Relaxed crystal structures

Cs2AgAl3Te6 (C2/c), relaxed in r2SCAN:
{"group": "C2/c", "cell": {"a": 12.264, "b": 12.332, "c": 23.896, "beta": 97.4}, "sites": [["Cs", "8f", 0.1714, 0.5678, 0.4227], ["Cs", "8f", 0.4152, 0.3068, 0.4231], ["Ag", "8f", 0.2488, 0.1871, 0.2499], ["Al", "4e", 0, 0.9457, 0.25], ["Al", "4e", 0, 0.4286, 0.25], ["Al", "8f", 0.0319, 0.1872, 0.3756], ["Al", "8f", 0.2809, 0.9372, 0.3735], ["Te", "8f", 0.8924, 0.0542, 0.3194], ["Te", "8f", 0.1307, 0.8163, 0.316], ["Te", "8f", 0.1428, 0.3202, 0.3192], ["Te", "8f", 0.4022, 0.0581, 0.3159], ["Te", "8f", 0.1858, 0.0733, 0.44], ["Te", "8f", 0.4097, 0.801, 0.4397]]}

NaAlTe2 (C2/c), relaxed in r2SCAN:
{"group": "C2/c", "cell": {"a": 12.052, "b": 11.578, "c": 15.315, "beta": 99.88}, "sites": [["Na", "8f", 0.4065, 0.2425, 0.1], ["Na", "8f", 0.2589, 0.0962, 0.6216], ["Al", "8f", 0.4076, 0.1777, 0.8469], ["Al", "8f", 0.1429, 0.0677, 0.3452], ["Te", "4e", 0, 0.9298, 0.25], ["Te", "4e", 0, 0.4685, 0.25], ["Te", "8f", 0.209, 0.439, 0.0504], ["Te", "8f", 0.2477, 0.1921, 0.2437], ["Te", "8f", 0.4366, 0.292, 0.5454]]}

NaAlTe2 (P-1), relaxed in r2SCAN:
{"group": "P-1", "cell": {"a": 8.285, "b": 8.348, "c": 15.366, "alpha": 81.8, "beta": 84.13, "gamma": 88.25}, "sites": [["Na", "2i", 0.1313, 0.3047, 0.1093], ["Na", "2i", 0.1272, 0.6708, 0.3973], ["Na", "2i", 0.3175, 0.8252, 0.1143], ["Na", "2i", 0.3693, 0.1202, 0.6169], ["Al", "2i", 0.0657, 0.7313, 0.6561], ["Al", "2i", 0.2849, 0.8987, 0.8462], ["Al", "2i", 0.2728, 0.4093, 0.8443], ["Al", "2i", 0.4388, 0.3125, 0.348], ["Te", "2i", 0.0131, 0.4566, 0.7606], ["Te", "2i", 0.0483, 0.9781, 0.7457], ["Te", "2i", 0.1633, 0.2781, 0.451], ["Te", "2i", 0.246, 0.6263, 0.9545], ["Te", "2i", 0.2854, 0.1291, 0.9478], ["Te", "2i", 0.3333, 0.7673, 0.5466], ["Te", "2i", 0.4249, 0.104, 0.2378], ["Te", "2i", 0.4762, 0.6107, 0.2723]]}

Na2AgAl3Se6 (C2/c), relaxed in r2SCAN:
{"group": "C2/c", "cell": {"a": 11.052, "b": 11.134, "c": 19.59, "beta": 99.03}, "sites": [["Na", "8f", 0.1879, 0.5806, 0.4134], ["Na", "8f", 0.399, 0.285, 0.4126], ["Ag", "8f", 0.2484, 0.1786, 0.2498], ["Al", "4e", 0, 0.9378, 0.25], ["Al", "4e", 0, 0.423, 0.25], ["Al", "8f", 0.0407, 0.1803, 0.3956], ["Al", "8f", 0.2901, 0.9308, 0.3939], ["Se", "8f", 0.9012, 0.0409, 0.3324], ["Se", "8f", 0.132, 0.8127, 0.3283], ["Se", "8f", 0.1443, 0.3179, 0.3311], ["Se", "8f", 0.4136, 0.0486, 0.3291], ["Se", "8f", 0.2112, 0.08, 0.4653], ["Se", "8f", 0.409, 0.7811, 0.4651]]}

Na2CuAl3Se6 (C2/c), relaxed in r2SCAN:
{"group": "C2/c", "cell": {"a": 10.876, "b": 10.93, "c": 19.427, "beta": 98.39}, "sites": [["Na", "8f", 0.1756, 0.5727, 0.4112], ["Na", "8f", 0.4062, 0.2995, 0.4111], ["Cu", "8f", 0.2493, 0.1846, 0.2499], ["Al", "4e", 0, 0.9409, 0.25], ["Al", "4e", 0, 0.4293, 0.25], ["Al", "8f", 0.0378, 0.1851, 0.3937], ["Al", "8f", 0.2869, 0.9349, 0.3925], ["Se", "8f", 0.8908, 0.0538, 0.3265], ["Se", "8f", 0.1361, 0.8089, 0.324], ["Se", "8f", 0.1491, 0.3159, 0.326], ["Se", "8f", 0.4026, 0.0611, 0.3242], ["Se", "8f", 0.1982, 0.0756, 0.4662], ["Se", "8f", 0.4147, 0.7943, 0.4661]]}

K2CuAl3Te6 (C2/c), relaxed in r2SCAN:
{"group": "C2/c", "cell": {"a": 11.978, "b": 12.009, "c": 22.32, "beta": 97.76}, "sites": [["K", "8f", 0.1691, 0.5659, 0.4165], ["K", "8f", 0.4142, 0.3086, 0.4167], ["Cu", "8f", 0.2492, 0.187, 0.2499], ["Al", "4e", 0, 0.9425, 0.25], ["Al", "4e", 0, 0.4318, 0.25], ["Al", "8f", 0.0339, 0.1873, 0.383], ["Al", "8f", 0.283, 0.937, 0.382], ["Te", "8f", 0.8858, 0.0586, 0.3201], ["Te", "8f", 0.1366, 0.8077, 0.3181], ["Te", "8f", 0.1498, 0.3158, 0.3199], ["Te", "8f", 0.3974, 0.0663, 0.3181], ["Te", "8f", 0.1885, 0.0734, 0.4533], ["Te", "8f", 0.4141, 0.8009, 0.4532]]}

Rb2CuAl3Te6 (C2/c), relaxed in r2SCANh:
{"group": "C2/c", "cell": {"a": 11.987, "b": 12.022, "c": 23.029, "beta": 97.43}, "sites": [["Rb", "8f", 0.1664, 0.5627, 0.4196], ["Rb", "8f", 0.4178, 0.3115, 0.4198], ["Cu", "8f", 0.2491, 0.1868, 0.2499], ["Al", "4e", 0, 0.9424, 0.25], ["Al", "4e", 0, 0.4314, 0.25], ["Al", "8f", 0.0321, 0.187, 0.3781], ["Al", "8f", 0.2814, 0.9368, 0.377], ["Te", "8f", 0.8852, 0.0585, 0.3177], ["Te", "8f", 0.1359, 0.8078, 0.3157], ["Te", "8f", 0.1487, 0.3155, 0.3176], ["Te", "8f", 0.3965, 0.0658, 0.3157], ["Te", "8f", 0.1833, 0.0703, 0.4464], ["Te", "8f", 0.4149, 0.8039, 0.4463]]}

K2AuAl3Te6 (C2/c), relaxed in r2SCANh:
{"group": "C2/c", "cell": {"a": 12.123, "b": 12.177, "c": 22.237, "beta": 98.01}, "sites": [["K", "8f", 0.1789, 0.5752, 0.4162], ["K", "8f", 0.4054, 0.2972, 0.4166], ["Au", "8f", 0.2501, 0.1859, 0.2498], ["Al", "4e", 0, 0.9437, 0.25], ["Al", "4e", 0, 0.4283, 0.25], ["Al", "8f", 0.0351, 0.186, 0.3853], ["Al", "8f", 0.2841, 0.9359, 0.3838], ["Te", "8f", 0.8929, 0.0528, 0.3239], ["Te", "8f", 0.1318, 0.8139, 0.3214], ["Te", "8f", 0.1454, 0.3193, 0.3237], ["Te", "8f", 0.4043, 0.0581, 0.3213], ["Te", "8f", 0.1959, 0.078, 0.454], ["Te", "8f", 0.4088, 0.7937, 0.4537]]}

K2AuAl3Te6 (C2/c), relaxed in r2SCAN:
{"group": "C2/c", "cell": {"a": 12.152, "b": 12.202, "c": 22.239, "beta": 98.04}, "sites": [["K", "8f", 0.1789, 0.5753, 0.416], ["K", "8f", 0.4054, 0.2972, 0.4165], ["Au", "8f", 0.2502, 0.1858, 0.2497], ["Al", "4e", 0, 0.944, 0.25], ["Al", "4e", 0, 0.428, 0.25], ["Al", "8f", 0.0353, 0.1861, 0.3856], ["Al", "8f", 0.2842, 0.936, 0.384], ["Te", "8f", 0.8928, 0.0528, 0.3242], ["Te", "8f", 0.1319, 0.8139, 0.3215], ["Te", "8f", 0.1457, 0.3192, 0.3238], ["Te", "8f", 0.4045, 0.0581, 0.3214], ["Te", "8f", 0.1967, 0.0786, 0.4544], ["Te", "8f", 0.4085, 0.7933, 0.4541]]}

K2AuAl3Te6 (Ibam), relaxed in r2SCAN:
{"group": "Ibam", "cell": {"a": 23.999, "b": 9.395, "c": 6.899}, "sites": [["K", "8f", 0.332, 0, 0.25], ["Au", "4c", 0, 0, 0], ["Al", "4b", 0.5, 0, 0.25], ["Al", "8f", 0.1556, 0, 0.25], ["Te", "8j", 0.058, 0.3483, 0], ["Te", "8j", 0.0942, 0.8532, 0], ["Te", "8j", 0.2163, 0.1504, 0]]}
